Relaxed structures from a DFT study of C on Si's site at the 30° Shockley partial in Si (Fd-3m)

They can include metastable forms and reference structures, such as a clean host or a free molecule. Learned potentials proposed many of the starting structures, and made any amorphous part.

The defect in the perfect supercell (CSi575), relaxed in r2SCAN:
576
Lattice="20.0042 -18.8602 0 20.0042 18.8602 0 0 0 15.3993" pbc="T T T"
Si 20.005 -16.504 -0.001
Si 22.229 -15.714 -0.001
Si 15.56 -13.367 -0.001
Si 22.233 -13.356 -0.001
Si 17.782 -12.577 -0.001
Si 11.114 -10.22 0
Si 17.785 -10.218 -0.001
Si 13.337 -9.432 0
Si 20.008 -9.429 0
Si 13.338 -7.074 0
Si 20.013 -7.071 0
Si 8.889 -6.289 0.001
Si 15.562 -6.286 0
Si 22.239 -6.286 -0.001
Si 8.89 -3.93 0
Si 15.56 -3.928 0
Si 22.231 -3.928 0
Si 28.903 -3.935 0.003
Si 4.444 -3.144 0
Si 11.113 -3.143 0.001
Si 17.782 -3.14 0
Si 24.455 -3.144 -0.001
Si 4.446 -0.785 0
Si 11.114 -0.785 0
Si 17.781 -0.781 0.001
Si 24.452 -0.786 0
Si 6.668 0.002 0
Si 13.336 0.002 0.001
Si 20.004 0.003 0.001
Si 26.676 -0.004 -0.001
Si 6.67 2.361 0
Si 13.335 2.36 0.001
Si 20.003 2.361 0.001
Si 26.674 2.353 0
Si 8.892 3.149 -0.001
Si 22.226 3.145 0.001
Si 28.9 3.131 -0.001
Si 15.556 3.152 0.002
Si 8.894 5.508 -0.001
Si 15.554 5.512 0
Si 22.225 5.502 0.001
Si 28.898 5.491 0
Si 17.778 6.293 -0.001
Si 24.449 6.286 0
Si 31.119 6.282 0
Si 24.447 8.644 0
Si 19.998 9.432 -0.001
Si 26.672 9.426 0
Si 19.993 11.789 0
Si 26.669 11.785 0.001
Si 22.219 12.574 0.001
Si 22.225 14.931 0
Si 32.225 -6.283 1.833
Si 18.894 -15.717 1.924
Si 18.897 -13.359 1.924
Si 25.564 -13.357 1.924
Si 14.449 -12.579 1.924
Si 21.12 -12.571 1.924
Si 14.45 -10.22 1.924
Si 21.124 -10.213 1.923
Si 27.791 -10.212 1.923
Si 10.002 -9.433 1.926
Si 16.673 -9.431 1.925
Si 23.349 -9.427 1.922
Si 10.001 -7.075 1.926
Si 16.675 -7.073 1.925
Si 23.371 -7.07 1.913
Si 30.011 -7.064 1.923
Si 12.225 -6.288 1.926
Si 18.899 -6.284 1.925
Si 25.607 -6.287 1.903
Si 5.555 -3.931 1.926
Si 12.225 -3.929 1.926
Si 18.895 -3.925 1.926
Si 25.569 -3.931 1.922
Si 32.223 -3.936 1.923
Si 34.447 -3.15 1.919
Si 7.778 -3.143 1.925
Si 14.448 -3.142 1.926
Si 21.119 -3.142 1.925
Si 27.789 -3.146 1.925
Si 1.107 -0.788 1.924
Si 7.779 -0.785 1.925
Si 14.448 -0.784 1.926
Si 21.116 -0.784 1.926
Si 27.789 -0.792 1.922
Si 34.451 -0.794 1.923
Si 3.331 -0.001 1.924
Si 10.002 0.003 1.924
Si 16.669 0.006 1.926
Si 23.34 0 1.925
Si 30.023 -0.043 1.903
Si 36.673 -0.004 1.924
Si 30.016 2.325 1.913
Si 3.334 2.358 1.924
Si 10.003 2.363 1.924
Si 16.667 2.366 1.926
Si 23.338 2.358 1.926
Si 36.675 2.354 1.924
Si 5.557 3.145 1.924
Si 18.891 3.148 1.926
Si 25.562 3.141 1.925
Si 32.231 3.132 1.922
Si 12.225 3.151 1.924
Si 12.223 5.51 1.923
Si 18.889 5.506 1.925
Si 25.561 5.499 1.925
Si 32.231 5.492 1.923
Si 7.782 6.291 1.924
Si 14.431 6.332 1.904
Si 21.113 6.289 1.926
Si 27.785 6.28 1.925
Si 21.11 8.647 1.925
Si 27.784 8.639 1.926
Si 14.42 8.706 1.888
Si 10.008 9.438 1.919
Si 16.655 9.441 1.916
Si 23.334 9.43 1.925
Si 16.602 11.793 1.888
Si 23.331 11.788 1.926
Si 18.845 12.574 1.904
Si 25.556 12.571 1.926
Si 18.885 14.93 1.922
Si 21.11 15.714 1.924
Si 20.005 -16.503 3.85
Si 22.227 -15.716 3.85
Si 15.562 -13.361 3.849
Si 22.229 -13.358 3.85
Si 17.785 -12.573 3.849
Si 24.452 -12.572 3.849
Si 11.115 -10.221 3.85
Si 17.787 -10.215 3.849
Si 24.456 -10.214 3.849
Si 13.338 -9.433 3.85
Si 20.011 -9.428 3.848
Si 26.678 -9.428 3.849
Si 20.02 -7.07 3.845
Si 26.682 -7.071 3.849
Si 22.248 -6.286 3.841
Si 22.232 -3.928 3.848
Si 35.558 -3.929 3.847
Si 4.441 -3.146 3.85
Si 24.455 -3.145 3.848
Si 4.443 -0.787 3.849
Si 11.113 -0.784 3.85
Si 24.454 -0.788 3.848
Si 31.121 -0.795 3.848
Si 37.784 -0.787 3.849
Si -0.001 -0.001 3.849
Si 6.666 0 3.85
Si 13.336 0.005 3.85
Si 26.678 -0.003 3.847
Si 33.342 -0.005 3.848
Si 6.668 2.358 3.85
Si 13.334 2.364 3.849
Si 26.675 2.353 3.848
Si 33.343 2.352 3.849
Si 8.89 3.146 3.85
Si 28.904 3.124 3.841
Si 35.565 3.141 3.849
Si 15.551 3.167 3.843
Si 8.891 5.503 3.85
Si 15.544 5.532 3.837
Si 28.9 5.486 3.845
Si 11.112 6.292 3.849
Si 17.773 6.297 3.846
Si 31.12 6.28 3.849
Si 11.112 8.65 3.847
Si 17.768 8.654 3.845
Si 13.331 9.443 3.843
Si 19.992 9.434 3.846
Si 13.326 11.795 3.806
Si 19.97 11.791 3.837
Si 15.545 12.574 3.843
Si 22.203 12.573 3.843
Si 22.221 14.93 3.849
Si 17.777 15.716 3.849
Si 13.34 -7.074 3.85
Si 8.887 -6.289 3.852
Si 15.565 -6.287 3.851
Si 28.901 -6.285 3.85
Si 8.89 -3.93 3.85
Si 15.561 -3.928 3.85
Si 28.896 -3.929 3.851
Si 11.113 -3.142 3.85
Si 17.783 -3.138 3.852
Si 31.119 -3.15 3.85
Si 17.78 -0.778 3.853
Si 20.005 0.004 3.851
Si 20.002 2.362 3.851
Si 22.226 3.145 3.851
Si 22.224 5.503 3.852
Si 24.448 6.286 3.851
Si 24.445 8.644 3.851
Si 26.671 9.425 3.852
Si 26.666 11.784 3.853
Si 18.894 -15.717 5.775
Si 18.896 -13.359 5.775
Si 25.562 -13.358 5.775
Si 14.451 -12.575 5.775
Si 21.119 -12.572 5.775
Si 14.452 -10.217 5.775
Si 21.121 -10.214 5.775
Si 27.787 -10.215 5.775
Si 16.676 -9.43 5.775
Si 23.345 -9.428 5.775
Si 10.002 -7.076 5.775
Si 16.682 -7.072 5.775
Si 23.347 -7.071 5.775
Si 30.01 -7.071 5.775
Si 12.226 -6.288 5.775
Si 18.909 -6.285 5.775
Si 25.569 -6.286 5.775
Si 32.23 -6.287 5.775
Si 5.552 -3.932 5.775
Si 12.226 -3.929 5.775
Si 18.897 -3.927 5.775
Si 25.564 -3.929 5.775
Si 32.23 -3.933 5.775
Si 7.776 -3.145 5.775
Si 14.449 -3.141 5.775
Si 21.121 -3.143 5.775
Si 27.785 -3.143 5.775
Si 34.451 -3.145 5.775
Si 1.109 -0.787 5.775
Si 7.777 -0.786 5.775
Si 14.447 -0.781 5.775
Si 21.119 -0.785 5.775
Si 27.786 -0.787 5.775
Si 34.453 -0.789 5.775
Si 3.332 -0.001 5.775
Si 10.001 0.001 5.775
Si 16.666 0.017 5.775
Si 23.343 -0.002 5.775
Si 30.01 -0.007 5.775
Si 36.674 -0.001 5.775
Si 30.01 2.349 5.775
Si 3.334 2.357 5.775
Si 10.001 2.36 5.775
Si 16.661 2.381 5.775
Si 23.34 2.357 5.775
Si 36.676 2.356 5.775
Si 5.557 3.144 5.775
Si 12.223 3.149 5.775
Si 25.565 3.14 5.775
Si 32.232 3.138 5.775
Si 18.888 3.152 5.775
Si 12.222 5.507 5.775
Si 18.883 5.511 5.775
Si 25.562 5.498 5.775
Si 32.232 5.496 5.775
Si 7.78 6.288 5.775
Si 14.441 6.302 5.775
Si 21.108 6.292 5.775
Si 27.79 6.272 5.775
Si 27.786 8.633 5.775
Si 14.44 8.659 5.775
Si 21.104 8.65 5.775
Si 10.004 9.433 5.775
Si 16.663 9.435 5.775
Si 23.329 9.431 5.775
Si 30.007 9.425 5.775
Si 16.653 11.79 5.775
Si 23.314 11.788 5.775
Si 18.876 12.574 5.775
Si 25.545 12.57 5.775
Si 18.886 14.931 5.775
Si 21.11 15.716 5.775
Si 20.005 -16.503 7.7
Si 22.227 -15.716 7.7
Si 15.562 -13.361 7.7
Si 22.229 -13.358 7.7
Si 17.785 -12.573 7.701
Si 24.452 -12.572 7.7
Si 11.115 -10.221 7.7
Si 17.787 -10.215 7.701
Si 24.456 -10.214 7.701
Si 13.338 -9.433 7.7
Si 20.011 -9.428 7.701
Si 26.678 -9.428 7.701
Si 13.34 -7.074 7.699
Si 20.02 -7.07 7.705
Si 26.682 -7.071 7.701
Si 8.887 -6.289 7.698
Si 15.565 -6.287 7.699
Si 22.248 -6.286 7.709
Si 28.901 -6.285 7.699
Si 8.89 -3.93 7.699
Si 15.561 -3.928 7.699
Si 22.233 -3.928 7.701
Si 28.896 -3.929 7.698
Si 35.558 -3.929 7.703
Si 4.441 -3.146 7.7
Si 11.113 -3.142 7.7
Si 17.783 -3.138 7.698
Si 24.455 -3.145 7.702
Si 31.119 -3.15 7.699
Si 4.443 -0.787 7.7
Si 11.113 -0.784 7.7
Si 17.78 -0.778 7.697
Si 24.454 -0.788 7.702
Si 31.121 -0.795 7.701
Si 37.784 -0.787 7.7
Si -0.002 -0.001 7.7
Si 6.666 0 7.7
Si 13.336 0.005 7.7
Si 20.005 0.004 7.699
Si 26.678 -0.003 7.702
Si 33.342 -0.005 7.701
Si 6.668 2.358 7.7
Si 13.334 2.364 7.7
Si 20.002 2.362 7.699
Si 26.675 2.353 7.701
Si 33.343 2.352 7.701
Si 8.89 3.146 7.7
Si 22.226 3.145 7.699
Si 28.904 3.124 7.709
Si 35.565 3.141 7.7
Si 15.551 3.167 7.707
Si 8.891 5.503 7.7
Si 15.544 5.532 7.713
Si 22.224 5.503 7.698
Si 28.9 5.486 7.704
Si 11.112 6.292 7.701
Si 17.773 6.297 7.704
Si 24.448 6.286 7.699
Si 31.12 6.28 7.701
Si 11.112 8.65 7.703
Si 24.445 8.644 7.699
Si 17.768 8.654 7.705
Si 13.331 9.443 7.707
Si 19.992 9.434 7.704
Si 26.671 9.425 7.698
Si 13.326 11.795 7.744
Si 19.97 11.791 7.713
Si 26.666 11.784 7.697
Si 15.545 12.574 7.707
Si 22.203 12.572 7.707
Si 22.221 14.93 7.7
Si 17.777 15.716 7.701
Si 18.894 -15.718 9.626
Si 18.897 -13.359 9.626
Si 25.564 -13.357 9.626
Si 14.449 -12.579 9.626
Si 21.12 -12.571 9.626
Si 14.45 -10.22 9.625
Si 21.124 -10.213 9.627
Si 27.791 -10.212 9.626
Si 10.002 -9.433 9.624
Si 16.673 -9.431 9.625
Si 23.349 -9.427 9.628
Si 10.001 -7.075 9.623
Si 16.675 -7.073 9.625
Si 23.371 -7.07 9.637
Si 30.011 -7.064 9.627
Si 12.225 -6.288 9.623
Si 18.899 -6.284 9.625
Si 25.607 -6.287 9.647
Si 5.555 -3.931 9.624
Si 12.225 -3.929 9.624
Si 18.895 -3.925 9.624
Si 25.569 -3.931 9.628
Si 32.223 -3.936 9.627
Si 34.447 -3.15 9.631
Si 7.778 -3.143 9.624
Si 14.448 -3.142 9.624
Si 21.119 -3.142 9.625
Si 27.789 -3.146 9.625
Si 1.108 -0.788 9.626
Si 7.779 -0.785 9.625
Si 14.448 -0.784 9.624
Si 21.116 -0.784 9.624
Si 27.789 -0.792 9.628
Si 34.452 -0.794 9.626
Si 3.331 -0.001 9.626
Si 10.002 0.003 9.625
Si 16.669 0.006 9.623
Si 23.34 0 9.625
Si 30.023 -0.043 9.647
Si 36.673 -0.004 9.626
Si 30.016 2.325 9.637
Si 3.334 2.358 9.626
Si 10.002 2.363 9.626
Si 16.667 2.366 9.624
Si 23.338 2.358 9.624
Si 36.675 2.354 9.626
Si 5.557 3.145 9.626
Si 18.891 3.148 9.624
Si 25.562 3.141 9.625
Si 32.231 3.132 9.628
Si 12.225 3.15 9.626
Si 12.223 5.51 9.627
Si 18.889 5.506 9.625
Si 25.561 5.499 9.624
Si 32.231 5.492 9.626
Si 7.782 6.291 9.626
Si 14.431 6.332 9.646
Si 21.113 6.289 9.624
Si 27.785 6.28 9.625
Si 21.11 8.647 9.625
Si 27.784 8.639 9.624
Si 10.007 9.438 9.631
Si 16.655 9.441 9.634
Si 23.334 9.43 9.624
Si 23.331 11.788 9.624
Si 18.845 12.574 9.646
Si 25.556 12.571 9.623
Si 18.885 14.93 9.627
Si 21.11 15.714 9.626
Si 32.225 -6.283 9.717
Si 14.42 8.706 9.662
Si 16.602 11.793 9.662
Si 11.114 -10.22 11.549
Si 13.337 -9.432 11.549
Si 20.008 -9.429 11.55
Si 13.338 -7.074 11.549
Si 20.013 -7.071 11.55
Si 8.889 -6.289 11.549
Si 15.562 -6.286 11.549
Si 8.89 -3.93 11.549
Si 15.56 -3.928 11.549
Si 28.903 -3.935 11.546
Si 4.444 -3.144 11.549
Si 11.113 -3.143 11.549
Si 17.782 -3.14 11.549
Si 4.446 -0.785 11.55
Si 11.113 -0.785 11.549
Si 17.781 -0.781 11.549
Si 24.452 -0.786 11.55
Si 13.336 0.002 11.549
Si 20.004 0.003 11.549
Si 13.335 2.36 11.549
Si 20.003 2.361 11.549
Si 22.226 3.145 11.549
Si 15.556 3.152 11.548
Si 15.554 5.512 11.55
Si 22.225 5.502 11.549
Si 28.898 5.491 11.55
Si 24.449 6.286 11.549
Si 31.119 6.282 11.55
Si 24.447 8.643 11.549
Si 26.672 9.426 11.549
Si 19.993 11.79 11.55
Si 26.669 11.785 11.549
Si 22.219 12.574 11.549
Si 22.225 14.931 11.549
Si 20.005 -16.504 11.551
Si 22.229 -15.714 11.551
Si 15.56 -13.367 11.551
Si 22.233 -13.356 11.551
Si 17.782 -12.577 11.55
Si 24.457 -12.567 11.552
Si 17.785 -10.218 11.55
Si 24.463 -10.209 11.553
Si 26.689 -9.421 11.555
Si 26.742 -7.068 11.581
Si 22.239 -6.286 11.551
Si 28.992 -6.283 11.597
Si 22.232 -3.928 11.55
Si 35.562 -3.934 11.557
Si 31.147 -3.237 11.597
Si 24.455 -3.144 11.551
Si 31.138 -0.853 11.581
Si 37.782 -0.791 11.551
Si -0.003 -0.001 11.551
Si 6.668 0.002 11.55
Si 26.676 -0.004 11.551
Si 33.339 -0.019 11.554
Si 33.34 2.342 11.553
Si 6.67 2.361 11.55
Si 26.674 2.353 11.55
Si 8.892 3.149 11.551
Si 28.9 3.131 11.551
Si 35.561 3.133 11.551
Si 8.894 5.508 11.551
Si 11.115 6.292 11.552
Si 17.778 6.293 11.55
Si 11.118 8.648 11.557
Si 17.774 8.65 11.552
Si 19.998 9.432 11.55
Si 13.302 9.515 11.606
Si 15.467 12.578 11.606
Si 17.779 15.715 11.552
Si 13.173 11.903 11.826
Si 18.882 -15.732 13.475
Si 18.889 -13.37 13.475
Si 25.583 -13.334 13.475
Si 14.449 -12.577 13.475
Si 21.114 -12.577 13.475
Si 14.45 -10.219 13.474
Si 21.119 -10.218 13.475
Si 27.833 -10.158 13.474
Si 10.002 -9.433 13.475
Si 16.673 -9.431 13.474
Si 23.343 -9.43 13.475
Si 30.074 -9.346 13.475
Si 10.001 -7.075 13.474
Si 16.675 -7.072 13.474
Si 23.354 -7.072 13.474
Si 30.331 -6.957 13.475
Si 12.225 -6.288 13.475
Si 18.899 -6.285 13.474
Si 25.581 -6.287 13.475
C 32.228 -6.287 13.475
Si 32.229 -4.275 13.474
Si 5.555 -3.931 13.474
Si 12.225 -3.929 13.474
Si 18.895 -3.926 13.474
Si 25.569 -3.93 13.475
Si 27.794 -3.151 13.475
Si 34.395 -3.236 13.474
Si 7.779 -3.144 13.475
Si 14.448 -3.142 13.475
Si 21.118 -3.142 13.475
Si 34.415 -0.852 13.474
Si 1.114 -0.782 13.474
Si 7.779 -0.786 13.475
Si 14.447 -0.784 13.475
Si 21.116 -0.784 13.475
Si 27.788 -0.794 13.474
Si 3.338 0.007 13.475
Si 10.002 0.001 13.475
Si 16.669 0.006 13.475
Si 23.34 0 13.475
Si 30.014 -0.02 13.474
Si 36.647 -0.04 13.474
Si 30.012 2.341 13.474
Si 36.66 2.328 13.475
Si 3.343 2.368 13.475
Si 10.002 2.359 13.475
Si 16.667 2.366 13.475
Si 23.338 2.358 13.475
Si 12.224 3.145 13.475
Si 18.891 3.148 13.475
Si 25.562 3.141 13.475
Si 32.23 3.136 13.475
Si 5.568 3.161 13.475
Si 12.224 5.502 13.475
Si 18.89 5.505 13.475
Si 25.561 5.499 13.475
Si 32.23 5.495 13.475
Si 7.808 6.328 13.475
Si 14.444 6.293 13.475
Si 21.113 6.289 13.475
Si 27.786 6.28 13.475
Si 14.437 8.65 13.475
Si 21.111 8.646 13.475
Si 27.784 8.639 13.474
Si 16.66 9.439 13.475
Si 23.335 9.43 13.475
Si 16.663 11.797 13.475
Si 23.331 11.787 13.474
Si 18.887 12.577 13.475
Si 25.556 12.571 13.474
Si 18.894 14.933 13.474
Si 21.117 15.72 13.474
Si 13.173 11.903 15.123
Si 13.302 9.515 15.343
Si 15.467 12.578 15.343
Si 24.457 -12.567 15.398
Si 24.463 -10.209 15.396
Si 26.689 -9.421 15.394
Si 26.742 -7.068 15.368
Si 28.992 -6.283 15.352
Si 35.562 -3.934 15.392
Si 31.147 -3.237 15.352
Si 31.138 -0.853 15.367
Si 37.782 -0.791 15.398
Si 33.339 -0.019 15.394
Si 33.34 2.342 15.396
Si 35.561 3.133 15.398
Si 11.115 6.292 15.397
Si 11.118 8.648 15.392
Si 17.774 8.65 15.397
Si 17.779 15.715 15.397
Si 20.001 18.859 15.398
